Relaxed structures from a DFT study of these cases:
- the reaction C3H9Si* + H2 → C3H10Si + H* at a full inhibitor layer of (dimethylamino)trimethylsilane (bound by SiMe3(NMe2) + H* → SiC3H9* + C2H7N; 2.7 per nm²) on amorphous Al2O3 with 7.2 OH per nm²
- the reaction C3H9OSi* + H2 → C3H10OSi + H* at a full inhibitor layer of (dimethylamino)trimethylsilane (bound by SiMe3(NMe2) + H* → SiC3H9* + C2H7N; 2.7 per nm²) on amorphous Al2O3 with 7.2 OH per nm²
- H2 adsorbed on a full inhibitor layer of (dimethylamino)trimethylsilane (bound by SiMe3(NMe2) + H* → SiC3H9* + C2H7N; 2.7 per nm²) on amorphous Al2O3 with 7.2 OH per nm²

They can include metastable forms and reference structures, such as a clean host or a free molecule. Learned potentials proposed many of the starting structures, and made any amorphous part.

A slab (Al36C9H38O61Si3), relaxed in r2SCAN+rVV10 with the first 52 atoms held:
147
Lattice="10.3634 0 0 -0.0736 10.699 0 0 0 30" pbc="T T F"
H 0.559 4.656 6
H 9.607 0.713 6.199
H 5.632 10.403 6.731
O 0.467 5.129 6.829
O 9.748 10.666 6.761
H 9.216 6.821 7.071
O 5.081 10.394 7.52
H 5.85 3.325 7.611
H 1.074 0.032 7.696
O 8.667 6.339 7.703
O 9.895 2.857 7.856
O 7.309 9.059 7.923
O 7.394 1.112 8.008
O 5.21 2.731 8.013
O 2.407 3.369 8.13
Al 9.449 4.684 8.081
Al 1.776 5.05 8.104
O 2.843 6.349 8.106
Al 8.641 10.293 8.097
O 1.708 0.529 8.281
Al 1.059 2.227 8.485
Al 5.694 1.061 8.626
O 7.882 4.029 8.639
O 9.609 8.793 8.656
Al 8.473 2.212 8.85
Al 5.698 9.097 8.78
Al 8.071 7.672 8.858
O 3.776 9.044 9.201
Al 3.864 3.176 9.336
O 0.419 4.942 9.326
O 9.387 0.712 9.424
Al 3.141 7.388 9.432
O 4.031 1.361 9.509
O 6.329 7.542 9.528
Al 2.936 10.63 9.5
O 5.972 10.427 9.972
Al 6.879 4.149 10.114
O 0.801 2.328 10.245
O 5.134 4.168 10.174
Al 10.305 8.272 10.16
O 1.593 7.613 10.329
O 9.011 7.104 10.36
O 7.605 2.534 10.503
O 2.728 4.054 10.619
Al 0.226 0.58 10.739
O 4.096 6.629 10.674
Al 0.954 4.024 10.781
O 1.936 10.629 10.955
O 7.274 5.504 11.122
Al 5.875 6.843 11.183
O 9.971 9.604 11.252
Al 4.009 4.947 11.604
Al 5.878 10.119 11.639
Al 8.89 5.925 11.7
O 10.065 4.554 11.953
Al 8.002 1.814 12.093
Al 1.999 7.282 12.085
O 9.723 1.308 12.204
O 6.373 8.454 12.189
O 4.383 10.544 12.496
O 6.87 0.548 12.59
O 2.475 5.651 12.566
O 5.24 5.968 12.613
O 0.293 7.454 12.684
Al 2.548 10.397 12.7
O 4.487 3.602 12.81
Al 10.096 9.152 12.902
O 2.756 8.531 13.08
O 7.592 3.115 13.173
O 2.292 1.446 13.297
O 8.632 5.944 13.503
O 0.89 10.239 13.536
Al 0.369 1.226 13.721
Al 3.497 2.553 13.795
Al 6.006 3.345 13.812
Al 9.708 4.356 13.826
Al 7.078 8.524 13.865
Al 5.362 0.242 14.029
O 8.826 8.63 13.967
Al 2.262 5.401 14.304
Al 5.149 6.153 14.314
O 0.21 2.89 14.362
Al 9.969 7.06 14.449
O 5.049 1.914 14.5
O 0.559 5.527 14.538
O 2.577 3.716 14.807
O 6.508 7.154 14.779
O 6.603 9.986 14.802
O 9.412 0.844 14.948
H 1.619 3.345 14.852
O 6.038 4.729 14.931
O 3.513 6.549 14.862
O 3.832 10.037 14.891
Al 2.863 8.332 14.957
Al 7.653 5.641 15.088
O 1.018 8.029 15.213
O 8.641 4.171 15.334
Al 8.021 10.663 15.699
Al 9.226 2.524 15.759
H 3.763 10.268 15.829
O 8.867 6.765 15.934
H 0.94 8.1 16.174
O 7.592 1.62 16.279
H 8.562 7.599 16.341
O 3.051 8.44 16.71
O 8.432 9.497 16.902
H 6.987 1.886 16.973
H 0.681 5.558 17.065
O 10.125 2.594 17.223
H 6.218 7.907 17.217
H 5.226 10.641 17.485
H 2.106 4.628 17.564
H 1.18 9.655 17.585
H 0.557 0.585 17.695
H 5.255 6.483 17.672
C 1.14 5.019 17.898
C 5.505 7.514 17.945
Si 3.959 8.562 18.049
H 3.673 0.334 18.093
H 8.266 4.917 18.238
C 0.526 10.303 18.173
C 4.462 10.371 18.225
Si 9.176 9.608 18.375
Si 0.016 3.628 18.45
H 9.85 7.216 18.488
H 1.329 5.73 18.704
H 6.002 7.478 18.919
C 8.737 4.327 19.029
H 8.206 1.039 19.1
C 9.269 7.9 19.111
H 1.001 10.435 19.15
H 8.28 7.457 19.241
H 4.885 10.59 19.207
H 8.051 3.524 19.312
C 8.247 0.02 19.493
H 1.783 2.292 19.573
H 3.003 6.92 19.623
C 3.02 8.01 19.567
H 1.988 8.362 19.578
H 7.152 10.35 19.605
C 0.83 2.734 19.876
H 8.853 4.98 19.897
H 9.749 7.934 20.093
H 0.199 1.93 20.259
H 8.691 0.074 20.491
H 3.509 8.374 20.475
H 1.03 3.424 20.7

A slab (Al36C6H30O61Si2), relaxed in r2SCAN+rVV10 with the first 52 atoms held:
135
Lattice="10.3634 0 0 -0.0736 10.699 0 0 0 30" pbc="T T F"
H 0.559 4.656 6
H 9.607 0.713 6.199
H 5.632 10.403 6.731
O 0.467 5.129 6.829
O 9.748 10.666 6.761
H 9.216 6.821 7.071
O 5.081 10.394 7.52
H 5.85 3.325 7.611
H 1.074 0.032 7.696
O 8.667 6.339 7.703
O 9.895 2.857 7.856
O 7.309 9.059 7.923
O 7.394 1.112 8.008
O 5.21 2.731 8.013
O 2.407 3.369 8.13
Al 9.449 4.684 8.081
Al 1.776 5.05 8.104
O 2.843 6.349 8.106
Al 8.641 10.293 8.097
O 1.708 0.529 8.281
Al 1.059 2.227 8.485
Al 5.694 1.061 8.626
O 7.882 4.029 8.639
O 9.609 8.793 8.656
Al 8.473 2.212 8.85
Al 5.698 9.097 8.78
Al 8.071 7.672 8.858
O 3.776 9.044 9.201
Al 3.864 3.176 9.336
O 0.419 4.942 9.326
O 9.387 0.712 9.424
Al 3.141 7.388 9.432
O 4.031 1.361 9.509
O 6.329 7.542 9.528
Al 2.936 10.63 9.5
O 5.972 10.427 9.972
Al 6.879 4.149 10.114
O 0.801 2.328 10.245
O 5.134 4.168 10.174
Al 10.305 8.272 10.16
O 1.593 7.613 10.329
O 9.011 7.104 10.36
O 7.605 2.534 10.503
O 2.728 4.054 10.619
Al 0.226 0.58 10.739
O 4.096 6.629 10.674
Al 0.954 4.024 10.781
O 1.936 10.629 10.955
O 7.274 5.504 11.122
Al 5.875 6.843 11.183
O 9.971 9.604 11.252
Al 4.009 4.947 11.604
Al 5.878 10.12 11.64
Al 8.89 5.925 11.704
O 10.07 4.558 11.957
Al 8.003 1.817 12.092
Al 1.998 7.282 12.085
O 9.723 1.308 12.206
O 6.373 8.454 12.19
O 4.38 10.542 12.502
O 6.871 0.551 12.585
O 2.474 5.65 12.562
O 5.24 5.969 12.613
O 0.294 7.454 12.688
Al 2.544 10.397 12.694
O 4.487 3.603 12.812
Al 10.096 9.152 12.903
O 2.756 8.532 13.079
O 7.593 3.117 13.169
O 2.298 1.443 13.301
O 8.638 5.945 13.51
O 0.889 10.243 13.532
Al 0.37 1.23 13.722
Al 3.5 2.552 13.799
Al 6.009 3.342 13.811
Al 9.719 4.361 13.835
Al 7.081 8.525 13.865
Al 5.354 0.238 14.035
O 8.829 8.634 13.973
Al 2.266 5.395 14.296
Al 5.156 6.149 14.314
O 0.219 2.893 14.359
O 5.051 1.912 14.502
Al 9.974 7.063 14.46
O 0.569 5.535 14.553
O 2.586 3.717 14.813
O 6.512 7.155 14.78
O 6.606 9.993 14.792
H 1.63 3.346 14.871
O 6.046 4.726 14.927
O 3.514 6.544 14.855
O 3.86 10.01 14.912
O 9.43 0.843 14.966
Al 2.874 8.325 14.953
Al 7.661 5.635 15.097
O 1.024 8.052 15.215
O 8.654 4.17 15.338
Al 8.011 10.682 15.688
Al 9.252 2.538 15.786
O 8.866 6.775 15.942
H 3.847 10.143 15.873
H 0.912 8.192 16.164
O 7.598 1.635 16.274
H 8.542 7.608 16.332
O 3.106 8.44 16.708
O 8.371 9.52 16.915
H 7.006 1.901 16.979
O 10.157 2.689 17.242
H 5.99 7.167 17.193
H 0.705 0.097 17.331
H 4.821 5.835 17.346
H 0.072 1.955 17.784
C 5.199 6.746 17.818
H 1.138 9.235 17.936
Si 3.842 8.011 18.09
H 5.413 9.918 18.132
C 0.512 10.097 18.165
Si 9.069 9.656 18.4
H 9.341 7.203 18.698
H 2.032 6.486 18.832
H 5.645 6.458 18.774
C 4.641 9.543 18.814
H 8.527 1.301 18.978
H 3.909 10.34 18.972
H 0.939 10.559 19.061
C 2.618 7.281 19.301
C 8.892 8.018 19.27
C 8.331 0.311 19.4
H 7.836 7.775 19.421
H 7.25 0.173 19.47
H 1.919 8.02 19.696
H 5.127 9.342 19.772
H 3.145 6.84 20.152
H 9.371 8.037 20.251
H 8.728 0.31 20.419

A slab (Al36C6H30O61Si2), relaxed in r2SCAN+rVV10 with the first 52 atoms held:
135
Lattice="10.3634 0 0 -0.0736 10.699 0 0 0 30" pbc="T T F"
H 0.559 4.656 6
H 9.607 0.713 6.198
H 5.632 10.403 6.731
O 0.467 5.129 6.828
O 9.748 10.666 6.761
H 9.216 6.821 7.071
O 5.081 10.394 7.52
H 5.85 3.325 7.611
H 1.074 0.032 7.696
O 8.667 6.339 7.703
O 9.895 2.857 7.856
O 7.309 9.059 7.923
O 7.394 1.112 8.008
O 5.21 2.731 8.013
O 2.407 3.369 8.13
Al 9.449 4.684 8.081
Al 1.776 5.05 8.104
O 2.843 6.349 8.106
Al 8.641 10.293 8.097
O 1.708 0.529 8.281
Al 1.059 2.227 8.485
Al 5.694 1.061 8.626
O 7.882 4.029 8.639
O 9.609 8.793 8.656
Al 8.473 2.212 8.85
Al 5.698 9.097 8.78
Al 8.071 7.672 8.858
O 3.776 9.044 9.201
Al 3.864 3.176 9.336
O 0.419 4.942 9.326
O 9.387 0.712 9.424
Al 3.141 7.388 9.432
O 4.031 1.361 9.509
O 6.329 7.542 9.528
Al 2.936 10.63 9.5
O 5.972 10.427 9.972
Al 6.879 4.149 10.114
O 0.801 2.328 10.245
O 5.134 4.168 10.174
Al 10.305 8.272 10.16
O 1.593 7.613 10.329
O 9.011 7.104 10.36
O 7.605 2.534 10.503
O 2.728 4.054 10.619
Al 0.226 0.58 10.739
O 4.096 6.629 10.674
Al 0.954 4.024 10.781
O 1.936 10.629 10.955
O 7.274 5.504 11.122
Al 5.875 6.843 11.183
O 9.971 9.604 11.252
Al 4.009 4.947 11.604
Al 5.878 10.122 11.641
Al 8.891 5.926 11.705
O 10.07 4.557 11.958
Al 8.007 1.816 12.092
Al 1.995 7.282 12.083
O 9.727 1.312 12.203
O 6.372 8.453 12.19
O 4.379 10.542 12.502
O 6.871 0.556 12.581
O 2.47 5.649 12.558
O 5.237 5.972 12.614
O 0.291 7.448 12.687
Al 2.543 10.398 12.691
O 4.489 3.603 12.81
Al 10.095 9.148 12.903
O 2.752 8.531 13.076
O 7.605 3.118 13.177
O 2.296 1.444 13.298
O 8.635 5.939 13.513
O 0.889 10.241 13.529
Al 0.371 1.226 13.721
Al 3.501 2.551 13.796
Al 6.013 3.337 13.809
Al 9.708 4.356 13.835
Al 7.076 8.519 13.867
Al 5.35 0.234 14.04
O 8.825 8.627 13.971
Al 2.262 5.393 14.29
Al 5.151 6.149 14.317
O 0.216 2.891 14.364
O 5.05 1.911 14.497
Al 9.97 7.061 14.463
O 0.565 5.531 14.56
H 1.616 3.339 14.84
O 2.577 3.714 14.805
O 6.507 7.152 14.791
O 6.606 9.988 14.785
O 9.417 0.839 14.944
O 6.045 4.723 14.922
O 3.505 6.545 14.855
Al 2.867 8.335 14.948
O 3.864 10.007 14.913
Al 7.656 5.636 15.1
O 1.015 8.057 15.211
O 8.653 4.169 15.353
Al 8.017 10.665 15.684
Al 9.23 2.515 15.772
O 8.865 6.771 15.946
H 3.871 10.098 15.881
H 0.87 8.271 16.142
O 7.581 1.619 16.257
H 8.546 7.61 16.331
O 3.127 8.474 16.702
O 8.382 9.49 16.893
H 7.044 1.86 17.013
H 4.798 5.624 17.145
O 10.112 2.473 17.259
H 1.726 5.815 17.427
H 5.785 7.084 17.369
H 0.056 3.294 17.644
C 4.969 6.489 17.79
Si 3.429 7.543 18.005
H 0.916 9.335 18.091
H 0.482 0.33 18.174
C 1.971 6.403 18.319
Si 8.815 9.59 18.482
H 1.072 6.957 18.601
C 0.254 10.036 18.606
H 8.931 7.114 18.728
H 5.305 6.108 18.759
H 8.245 1.217 18.997
H 6.825 0.144 19.119
H 2.184 5.696 19.126
C 7.896 0.234 19.325
H 7.378 7.738 19.285
C 8.452 7.936 19.268
H 4.653 9.222 19.338
C 3.731 8.65 19.478
H 2.918 9.362 19.626
H 0.575 10.071 19.652
H 8.81 7.907 20.3
H 8.02 0.191 20.41
H 3.845 8.069 20.396
